Relaxed structures: P312 SrGeTeO6(11-20) on P-3m1 CaMg2N2(0001)

2 cells of SrGeTeO6(11-20) on 9 of CaMg2N2(0001), with [1-101] along [11-20]; the film is strained by +4.3% and −2.1% in the plane and −1.5% along its normal. The learned potential PET-MAD placed the film on the substrate, for up to three pairs of terminations. DFT then relaxed up to 6 Å on each side of the interface, with the rest of the substrate held and the rest of the film rigid, and the same atoms of each slab alone.

The interface (27 Ca, 16 Ge, 54 Mg, 54 N, 96 O, 16 Sr and 16 Te atoms), relaxed in r2SCAN+rVV10:
279
Lattice="10.5694 0 0 -5.2847 9.1534 0 0 0 51.2" pbc="T T F"
Mg 1.762 1.019 6.651
Mg 5.285 1.019 6.651
Mg 8.808 1.019 6.651
Mg 0 4.07 6.651
Mg 3.523 4.07 6.651
Mg 7.047 4.07 6.651
Mg -1.761 7.121 6.651
Mg 1.762 7.121 6.651
Mg 5.285 7.121 6.651
N 0.001 2.035 7.242
N 3.524 2.035 7.242
N 7.047 2.035 7.242
N -1.761 5.086 7.242
N 1.762 5.086 7.242
N 5.285 5.086 7.242
N -3.522 8.137 7.242
N 0.001 8.137 7.242
N 3.524 8.137 7.242
Ca 0.007 0.004 8.844
Ca 3.53 0.004 8.844
Ca 7.053 0.004 8.844
Ca -1.755 3.055 8.844
Ca 1.768 3.055 8.844
Ca 5.291 3.055 8.844
Ca -3.517 6.106 8.844
Ca 0.007 6.106 8.844
Ca 3.53 6.106 8.844
N 1.763 1.017 10.47
N 5.286 1.017 10.47
N 8.809 1.017 10.47
N 0.001 4.068 10.47
N 3.524 4.068 10.47
N 7.047 4.068 10.47
N -1.761 7.119 10.47
N 1.763 7.119 10.47
N 5.286 7.119 10.47
Mg 0.001 2.034 11.015
Mg 3.524 2.034 11.015
Mg 7.047 2.034 11.015
Mg -1.761 5.085 11.015
Mg 1.762 5.085 11.015
Mg 5.285 5.085 11.015
Mg -3.522 8.136 11.015
Mg 0.001 8.136 11.015
Mg 3.524 8.136 11.015
Mg 1.762 1.017 12.704
Mg 5.285 1.017 12.704
Mg 8.808 1.017 12.704
Mg 0 4.068 12.704
Mg 3.523 4.068 12.704
Mg 7.046 4.068 12.704
Mg -1.762 7.119 12.704
Mg 1.762 7.119 12.704
Mg 5.285 7.119 12.704
N 0 2.034 13.262
N 3.523 2.034 13.262
N 7.046 2.034 13.262
N -1.762 5.085 13.262
N 1.762 5.085 13.262
N 5.285 5.085 13.262
N -3.523 8.136 13.262
N 0 8.136 13.262
N 3.523 8.136 13.262
Ca 0 0 14.879
Ca 3.523 0 14.879
Ca 7.046 0 14.879
Ca -1.762 3.051 14.879
Ca 1.762 3.051 14.879
Ca 5.285 3.051 14.879
Ca -3.523 6.102 14.879
Ca 0 6.102 14.879
Ca 3.523 6.102 14.879
N 1.762 1.017 16.495
N 5.285 1.017 16.495
N 8.808 1.017 16.495
N 0 4.068 16.495
N 3.523 4.068 16.495
N 7.046 4.068 16.495
N -1.762 7.119 16.495
N 1.762 7.119 16.495
N 5.285 7.119 16.495
Mg 0 2.034 17.053
Mg 3.523 2.034 17.053
Mg 7.046 2.034 17.053
Mg -1.762 5.085 17.053
Mg 1.762 5.085 17.053
Mg 5.285 5.085 17.053
Mg -3.523 8.136 17.053
Mg 0 8.136 17.053
Mg 3.523 8.136 17.053
Mg 1.776 1.013 18.795
Mg 5.292 1 18.752
Mg 8.799 1.017 18.783
Mg -0.007 4.069 18.779
Mg 3.513 4.079 18.77
Mg 7.062 4.068 18.777
Mg -1.759 7.118 18.793
Mg 1.765 7.125 18.802
Mg 5.282 7.116 18.758
N 0 2.028 19.288
N 3.543 2.035 19.258
N 7.04 2.029 19.274
N -1.757 5.085 19.281
N 1.755 5.084 19.273
N 5.288 5.086 19.266
N -3.534 8.127 19.282
N 0.003 8.138 19.281
N 3.539 8.138 19.294
Ca 5.27 3.035 20.868
Ca 0.001 0.014 20.966
Ca 8.807 3.029 21.027
Ca 1.758 3.064 20.975
Ca 0.02 6.106 21.022
Ca 3.537 6.1 21.001
Ca 7.018 6.092 20.967
Ca -1.689 9.147 21.017
Ca 7.026 0.014 21.055
N 1.805 1.006 22.331
N 3.52 4.046 22.29
N 7.029 4.073 22.305
N -1.754 7.131 22.408
N 1.78 7.106 22.363
N 5.271 0.971 22.515
N 8.829 1.055 22.474
N 0.007 4.074 22.552
N 5.323 7.062 22.618
Mg -1.852 5.109 23.183
Mg -3.471 8.155 23.175
Mg 0.107 1.986 23.331
Mg 3.543 2.152 23.28
Mg 6.787 2.209 23.346
Mg 5.222 4.801 23.258
Mg 3.54 8.163 23.322
Mg 1.88 5.057 23.351
Mg 0.063 8.015 23.513
O 5.572 3.196 24.721
O 0.431 1.283 25.128
O -2.083 5.441 25.089
O 2.79 8.472 25.056
O 2.43 5.476 25.166
O 3.058 2.407 25.251
O 0.322 7.142 25.468
Te 2.154 0.626 25.77
Te -0.431 5.179 25.936
Ge 2.2 7.049 25.855
Ge 4.785 2.268 26.04
Sr 8.907 1.23 26.333
Sr 6.299 5.832 26.31
O 4.262 0.61 26.464
O 4.092 6.564 26.85
O 6.578 1.902 26.86
O -1.118 3.523 26.931
O -3.701 8.094 26.89
O 1.669 1.304 27.525
O 4.661 3.324 27.543
O -1.025 5.885 27.62
O 1.994 7.618 27.604
O 7.082 4.532 28.092
O 4.454 9.106 28.112
Sr -0.328 8.182 28.301
Te 6.322 2.804 28.513
Ge -1.638 4.262 28.51
Te 3.732 7.336 28.509
Ge -4.241 8.863 28.462
Sr 2.357 3.469 28.567
O 8.153 2.569 29.085
O 5.574 7.17 29.111
O 5.706 1.185 29.379
O 0.045 3.937 29.375
O 3.12 5.714 29.399
O -2.584 8.528 29.377
O 0.781 0.779 30.017
O 5.581 3.522 30.119
O -1.901 5.286 30.058
O 2.971 8.07 30.112
O 3.23 2.093 30.405
O 0.587 6.67 30.405
Te 2.411 0.405 30.976
Sr 9.006 1.167 30.995
Ge 5.014 1.91 30.982
Te -0.231 4.982 30.976
Sr 6.363 5.743 30.995
Ge 2.372 6.486 30.982
O 4.271 0.175 31.52
O 1.629 4.752 31.52
O 6.646 1.579 31.917
O -0.927 3.413 31.905
O 4.004 6.156 31.917
O -3.57 7.989 31.905
O 1.682 1.226 32.547
O 4.703 3.01 32.51
O -0.96 5.802 32.547
O 2.061 7.586 32.51
O 7.193 4.381 32.901
O 4.551 8.958 32.901
Te 6.375 2.694 33.472
Sr 2.4 3.455 33.49
Ge -1.592 4.198 33.478
Te 3.732 7.27 33.472
Sr -0.242 8.032 33.49
Ge -4.234 8.775 33.478
O 8.234 2.464 34.016
O 5.592 7.04 34.016
O 5.679 1.124 34.401
O 0.04 3.868 34.412
O 3.036 5.701 34.401
O -2.602 8.444 34.412
O 0.739 0.721 35.006
O 5.646 3.514 35.042
O -1.903 5.298 35.006
O 3.003 8.091 35.042
O 3.23 2.093 35.397
O 0.587 6.67 35.397
Te 2.411 0.405 35.967
Sr 9.006 1.167 35.986
Ge 5.014 1.91 35.973
Te -0.231 4.982 35.967
Sr 6.363 5.743 35.986
Ge 2.372 6.486 35.973
O 4.271 0.175 36.512
O 1.629 4.752 36.512
O 6.646 1.579 36.908
O -0.927 3.413 36.897
O 4.004 6.156 36.908
O -3.57 7.989 36.897
O 1.682 1.226 37.538
O 4.703 3.01 37.502
O -0.96 5.802 37.538
O 2.061 7.586 37.502
O 7.193 4.381 37.892
O 4.551 8.958 37.892
Te 6.375 2.694 38.463
Sr 2.4 3.455 38.481
Ge -1.592 4.198 38.469
Te 3.732 7.27 38.463
Sr -0.242 8.032 38.481
Ge -4.234 8.775 38.469
O 8.234 2.464 39.007
O 5.592 7.04 39.007
O 0.107 4.011 39.337
O -2.535 8.588 39.337
O 5.629 1.128 39.364
O 2.987 5.704 39.364
O 0.726 0.652 40.014
O -1.916 5.229 40.014
O 5.647 3.476 40.085
O 3.005 8.053 40.085
O 3.169 2.15 40.492
O 0.527 6.727 40.492
Te 2.405 0.408 40.977
Ge 5 1.888 40.96
Te -0.237 4.985 40.977
Ge 2.358 6.464 40.96
Sr 9.123 0.982 41.151
Sr 6.48 5.559 41.151
O 4.255 0.223 41.578
O 1.613 4.8 41.578
O 6.71 1.397 41.691
O -0.736 3.268 41.745
O 4.068 5.974 41.691
O -3.379 7.844 41.745
O 1.605 1.039 42.602
O 4.907 2.863 42.611
O -1.038 5.615 42.602
O 2.265 7.439 42.611
O 7.359 4.073 43.304
O 4.717 8.65 43.304
Te 6.634 2.254 43.374
Ge -1.334 3.703 43.426
Te 3.992 6.831 43.374
Ge -3.976 8.28 43.426
O 8.52 1.938 43.643
Sr 2.192 3.421 43.555
O 5.878 6.515 43.643
Sr -0.45 7.997 43.555
O -0.005 3.793 44.47
O -2.648 8.37 44.47
O 5.916 1.091 44.569
O 3.274 5.668 44.569

The strained slab of P312 SrGeTeO6(11-20) alone (16 Ge, 96 O, 16 Sr and 16 Te atoms), relaxed in r2SCAN+rVV10:
144
Lattice="10.5694 0 0 -5.2847 9.1534 0 0 0 33.6" pbc="T T F"
O 0.853 0.797 6.968
O -1.789 5.374 6.968
O 5.498 3.465 7.078
O 2.855 8.041 7.078
O 2.875 2.615 7.906
O 0.233 7.192 7.906
Sr 8.913 0.992 7.969
Sr 6.271 5.568 7.969
Ge 4.759 2.361 8.122
Ge 2.117 6.938 8.122
Te 2.211 0.834 8.163
Te -0.431 5.411 8.163
O 4.142 0.55 8.259
O 1.5 5.127 8.259
O 6.574 1.668 8.949
O -0.776 3.627 8.919
O 3.931 6.245 8.949
O -3.419 8.204 8.919
O 1.493 1.34 9.827
O 4.683 3.089 9.801
O -1.149 5.916 9.826
O 2.041 7.665 9.801
O 7.17 4.37 9.956
O 4.528 8.947 9.956
Sr 2.348 3.621 10.42
Sr -0.294 8.198 10.42
Te 6.418 2.673 10.566
Ge -1.59 4.202 10.572
Te 3.776 7.25 10.566
Ge -4.232 8.779 10.572
O 8.3 2.49 11.058
O 5.657 7.066 11.058
O 0.091 3.939 11.446
O -2.551 8.516 11.446
O 5.807 1.097 11.518
O 3.165 5.674 11.518
O 0.737 0.608 12.156
O 5.762 3.454 12.195
O -1.906 5.184 12.156
O 3.119 8.031 12.195
O 3.26 2.071 12.491
O 0.618 6.648 12.491
Te 2.442 0.383 13.061
Sr 9.036 1.145 13.08
Ge 5.045 1.888 13.068
Te -0.201 4.96 13.061
Sr 6.394 5.721 13.08
Ge 2.402 6.464 13.068
O 4.301 0.153 13.606
O 1.659 4.73 13.606
O 6.677 1.557 14.002
O -0.897 3.391 13.991
O 4.034 6.134 14.002
O -3.539 7.967 13.991
O 1.713 1.204 14.632
O 4.734 2.987 14.596
O -0.93 5.78 14.632
O 2.091 7.564 14.596
O 7.224 4.359 14.986
O 4.581 8.936 14.986
Te 6.405 2.672 15.557
Sr 2.43 3.433 15.576
Ge -1.561 4.176 15.563
Te 3.763 7.248 15.557
Sr -0.212 8.01 15.576
Ge -4.204 8.753 15.563
O 8.265 2.442 16.101
O 5.623 7.018 16.101
O 5.709 1.102 16.486
O 0.071 3.845 16.498
O 3.067 5.679 16.486
O -2.571 8.422 16.498
O 0.77 0.699 17.091
O 5.676 3.492 17.128
O -1.872 5.276 17.091
O 3.034 8.069 17.128
O 3.26 2.071 17.482
O 0.618 6.648 17.482
Te 2.442 0.383 18.053
Sr 9.036 1.145 18.071
Ge 5.045 1.888 18.059
Te -0.201 4.96 18.053
Sr 6.394 5.721 18.071
Ge 2.402 6.464 18.059
O 4.301 0.153 18.597
O 1.659 4.73 18.597
O 6.677 1.557 18.993
O -0.897 3.391 18.982
O 4.034 6.134 18.993
O -3.539 7.967 18.982
O 1.713 1.204 19.624
O 4.734 2.987 19.587
O -0.93 5.78 19.624
O 2.091 7.564 19.587
O 7.224 4.359 19.978
O 4.581 8.936 19.978
Te 6.405 2.672 20.548
Te 3.763 7.248 20.548
Sr 2.43 3.433 20.567
Ge -1.561 4.176 20.554
Sr -0.212 8.01 20.567
Ge -4.204 8.753 20.554
O 8.265 2.442 21.093
O 5.623 7.018 21.093
O 5.66 1.106 21.45
O 0.138 3.989 21.422
O 3.017 5.682 21.45
O -2.505 8.566 21.422
O 0.757 0.63 22.1
O -1.886 5.207 22.1
O 5.678 3.454 22.171
O 3.036 8.03 22.171
O 3.2 2.128 22.578
O 0.558 6.705 22.578
Ge 5.031 1.866 23.045
Ge 2.389 6.442 23.045
Te 2.436 0.386 23.063
Te -0.207 4.963 23.063
Sr 9.153 0.96 23.236
Sr 6.511 5.537 23.236
O 4.286 0.201 23.663
O 1.643 4.777 23.663
O 6.741 1.375 23.777
O -0.706 3.246 23.831
O 4.098 5.952 23.777
O -3.348 7.822 23.831
O 1.635 1.017 24.687
O 4.938 2.841 24.696
O -1.007 5.593 24.687
O 2.295 7.417 24.696
O 7.389 4.051 25.389
O 4.747 8.628 25.389
Te 6.665 2.232 25.459
Ge -1.303 3.681 25.512
Te 4.022 6.809 25.459
Ge -3.946 8.258 25.512
Sr 2.223 3.399 25.64
Sr -0.42 7.975 25.64
O 8.55 1.916 25.728
O 5.908 6.493 25.728
O 0.025 3.771 26.555
O -2.617 8.348 26.555
O 5.947 1.069 26.654
O 3.304 5.646 26.654
